Relaxed point defects in Ga3AlAs4 (P-43m)

Each is one defect in a periodic cell, named by the atoms that it adds and removes. Nearby atoms may have rearranged, and its site needn't be the most stable one. Unless it was free, the lattice is the bulk crystal's, which may come from another functional.

One interstitial H atom (Al6As24Ga18H, charge -1), loosely relaxed in r2SCAN+rVV10:
49
Lattice="-5.6516 -5.6516 5.6516 -5.6516 5.6516 5.6516 -5.6516 0 -11.3033" pbc="T T T"
As -9.885 -1.437 -7.067
As -7.065 1.381 -7.103
Ga -8.427 -2.901 -5.657
Al -5.679 -0.024 -5.653
Ga -8.487 2.756 -5.678
As -9.899 1.372 -4.254
As -4.227 1.383 -4.271
As -9.909 -4.241 -4.24
As -7.1 -1.41 -4.233
Ga -2.833 -0.034 -2.85
Ga -11.299 2.823 -2.882
Ga -11.276 -2.797 -2.792
Ga -8.546 -0.054 -2.775
Ga -5.646 2.756 -2.839
As -12.749 1.418 -1.556
As -7.101 -4.241 -1.428
As -4.264 -1.425 -1.438
As -7.071 1.378 -1.419
As -9.915 4.218 -1.421
As -10.04 -1.307 -1.29
Ga -8.538 -2.796 -0.056
Al -5.656 -0.02 -0.005
Ga -8.464 2.821 -0.028
Al -11.621 0.288 0.283
H -12.587 1.267 1.227
As -12.757 -1.538 1.433
As -7.064 -1.447 1.391
As -9.796 1.424 1.43
As -4.241 1.397 1.397
As -7.049 4.232 1.386
Ga -5.638 -2.833 2.805
Ga -14.121 -0.025 2.782
Ga -8.445 -0.029 2.818
Ga -2.836 -0.035 2.803
Ga -11.328 2.77 2.764
Ga -5.644 2.822 2.809
As -7.069 -4.253 4.197
As -9.905 -1.428 4.212
As -7.053 1.402 4.226
As -4.234 4.23 4.233
Al -5.659 -5.639 5.632
Ga -8.486 -2.85 5.619
Al -11.322 0.009 5.617
Al -5.656 -0.024 5.631
Ga -8.486 2.828 5.611
As -7.066 -1.452 7.03
As -9.896 1.403 7.019
As -7.068 4.236 7.017
Ga -8.495 -0.037 8.407

One interstitial H atom (Al12As48Ga36H, charge +1), loosely relaxed in r2SCAN+rVV10:
97
Lattice="5.6516 11.3033 5.6516 5.6516 5.6516 -11.3033 -5.6516 11.3033 -5.6516" pbc="T T T"
As 1.418 15.536 -12.717
Ga 2.852 14.125 -11.304
Al 0.03 16.948 -11.287
Ga 2.839 19.758 -11.277
As 4.183 9.941 -9.927
As 1.408 12.731 -9.925
As -1.412 15.549 -9.903
As 4.246 15.549 -9.892
As 1.415 18.368 -9.882
As 4.245 21.199 -9.892
H 6.446 7.819 -9.277
Ga 2.789 11.351 -8.47
Ga 0.027 14.144 -8.508
Ga 5.657 14.132 -8.477
Ga 2.839 16.955 -8.473
Ga 0.003 19.781 -8.473
Ga 5.658 19.773 -8.481
Ga 2.833 22.605 -8.473
Ga 5.661 25.421 -8.482
Ga 5.34 8.782 -8.172
As 1.416 9.889 -7.074
As -1.359 12.702 -7.115
As 4.247 12.722 -7.064
As 1.421 15.543 -7.073
As 7.069 15.545 -7.069
As 4.249 18.368 -7.067
As 1.417 21.195 -7.069
As 7.07 21.196 -7.077
As 4.248 24.021 -7.067
As 4.193 7.029 -7.02
As 7.099 9.941 -7.016
Al 0.019 11.3 -5.653
Ga 2.829 14.129 -5.653
Ga 8.479 14.123 -5.662
Ga -2.723 14.165 -5.748
Al 0.013 16.95 -5.659
Al 5.647 16.941 -5.66
Ga 2.829 19.774 -5.662
Ga 8.453 19.755 -5.664
Al 5.654 22.597 -5.662
Ga 2.83 25.429 -5.66
Ga 2.795 8.486 -5.613
Al 5.648 11.339 -5.612
As -4.005 12.498 -4.476
As -1.381 9.863 -4.254
As 1.421 18.359 -4.255
As 7.046 18.367 -4.25
As 4.242 21.19 -4.254
As 1.405 7.05 -4.229
As 4.241 9.895 -4.234
As 1.419 12.715 -4.246
As 7.075 12.735 -4.225
As -1.401 15.544 -4.237
As 4.238 15.542 -4.243
As 9.891 15.537 -4.239
Ga 8.453 16.948 -2.856
Ga 0.003 19.761 -2.855
Ga 2.836 22.605 -2.85
Ga 2.843 5.658 -2.826
Ga 0.021 8.464 -2.815
Ga -2.743 11.233 -2.778
Ga 2.833 11.31 -2.821
Ga 0.02 14.126 -2.829
Ga 5.649 14.134 -2.822
Ga 2.834 16.954 -2.83
Ga 5.646 19.779 -2.829
As 1.433 21.168 -1.452
As 1.418 4.238 -1.427
As -1.401 7.057 -1.417
As 4.249 7.065 -1.408
As 1.42 9.897 -1.417
As -1.394 12.724 -1.408
As 4.249 12.717 -1.411
As 1.422 15.544 -1.42
As 7.069 15.546 -1.417
As -1.399 18.364 -1.415
As 4.248 18.364 -1.417
Al 0.029 5.66 -0.006
Ga 2.836 8.482 -0.006
Al 0.015 11.298 0.006
Al 5.659 11.298 -0.005
Ga 2.834 14.127 -0.005
Al 0.01 16.944 -0.006
Al 5.655 16.949 -0.004
Ga 2.833 19.764 -0.006
As 1.414 7.077 1.405
As 4.245 9.894 1.405
As 1.417 12.722 1.404
As 7.068 12.719 1.399
As 4.242 15.544 1.406
As 1.414 18.365 1.404
Ga 2.837 5.674 2.802
Ga 2.822 11.297 2.813
Ga 5.658 14.125 2.809
Ga 2.833 16.953 2.818
As 4.238 12.722 4.224
Al 5.608 11.226 5.567

One interstitial H atom (Al12As48Ga36H, atomic moments summing to 0.5 μB), relaxed in r2SCAN+rVV10:
97
Lattice="5.6516 11.3033 5.6516 5.6516 5.6516 -11.3033 -5.6516 11.3033 -5.6516" pbc="T T T"
Ga -0.007 14.13 -14.121
Ga 2.82 16.949 -14.129
As 4.233 12.71 -12.704
As 1.396 15.55 -12.706
As 4.236 24.017 -12.714
Ga 2.825 8.48 -11.298
Al 5.638 11.3 -11.284
Ga 2.822 14.132 -11.302
Al 5.652 16.949 -11.298
Al -0.013 16.964 -11.301
Ga 2.828 19.772 -11.308
Al 5.641 22.6 -11.299
As 4.224 9.891 -9.872
As 1.411 12.715 -9.899
As 7.061 12.718 -9.891
As 4.236 15.543 -9.888
As -1.424 15.551 -9.894
As 1.411 18.366 -9.896
As 7.059 18.371 -9.893
As 4.23 21.191 -9.89
As 7.044 24.015 -9.889
Ga 2.824 5.659 -8.474
Ga -0.009 8.494 -8.462
Ga 5.653 8.475 -8.475
Ga 2.812 11.309 -8.457
Ga 0.009 14.14 -8.498
Ga 5.656 14.133 -8.474
Ga 2.826 16.956 -8.477
Ga 8.474 16.957 -8.476
Ga 0 19.774 -8.479
Ga 5.65 19.781 -8.475
Ga 2.824 22.607 -8.476
Ga 8.472 22.609 -8.477
As 4.229 7.08 -7.061
As 7.065 9.894 -7.064
As -1.43 12.731 -7.111
As 4.248 12.719 -7.063
As 1.41 15.544 -7.066
As 7.063 15.552 -7.057
As 4.242 18.365 -7.063
As 9.887 18.368 -7.061
As 1.408 21.195 -7.068
As 7.062 21.198 -7.064
As 4.237 24.018 -7.06
As 1.38 9.923 -7.036
Ga -2.83 14.128 -5.66
Ga 2.845 14.141 -5.659
Al -0.001 16.954 -5.65
Al 11.296 16.95 -5.651
Ga 2.821 19.774 -5.658
Ga 2.81 8.491 -5.647
Al 5.652 11.301 -5.648
Al -0.062 11.355 -5.59
Ga 8.477 14.129 -5.648
Al 5.657 16.965 -5.641
Al 5.647 22.603 -5.65
H -1.135 12.434 -4.556
As 1.41 7.061 -4.241
As -1.435 9.845 -4.222
As 4.24 9.892 -4.236
As -4.247 12.713 -4.249
As 1.454 12.733 -4.227
As 7.06 12.718 -4.241
As -1.41 15.541 -4.245
As 9.885 15.546 -4.235
As 4.242 15.554 -4.237
As 1.408 18.369 -4.241
As 7.06 18.386 -4.227
As 4.227 21.193 -4.246
Ga -0.005 2.83 -2.818
Ga 2.822 5.654 -2.819
Ga 0.003 8.454 -2.811
Ga 2.843 11.298 -2.81
Ga 0.008 14.128 -2.823
Ga 5.65 14.128 -2.826
Ga -2.825 16.951 -2.829
Ga 2.824 16.957 -2.823
Ga -0.002 19.776 -2.822
Ga 2.804 22.597 -2.844
As 1.396 4.255 -1.407
As 4.24 7.066 -1.409
As 1.41 9.891 -1.415
As -1.404 12.707 -1.413
As 4.245 12.722 -1.4
As 7.061 15.546 -1.416
As 1.412 15.554 -1.406
As 4.24 18.362 -1.411
As 1.41 21.193 -1.41
Ga 2.824 8.476 0.003
Al 5.649 11.294 0.002
Ga 2.824 14.134 0.006
Ga 8.473 14.127 -0.001
Al 5.65 16.95 0.004
Ga 2.81 19.754 -0.005
As 4.235 9.891 1.416
As 7.047 12.724 1.406
As 4.235 15.547 1.417
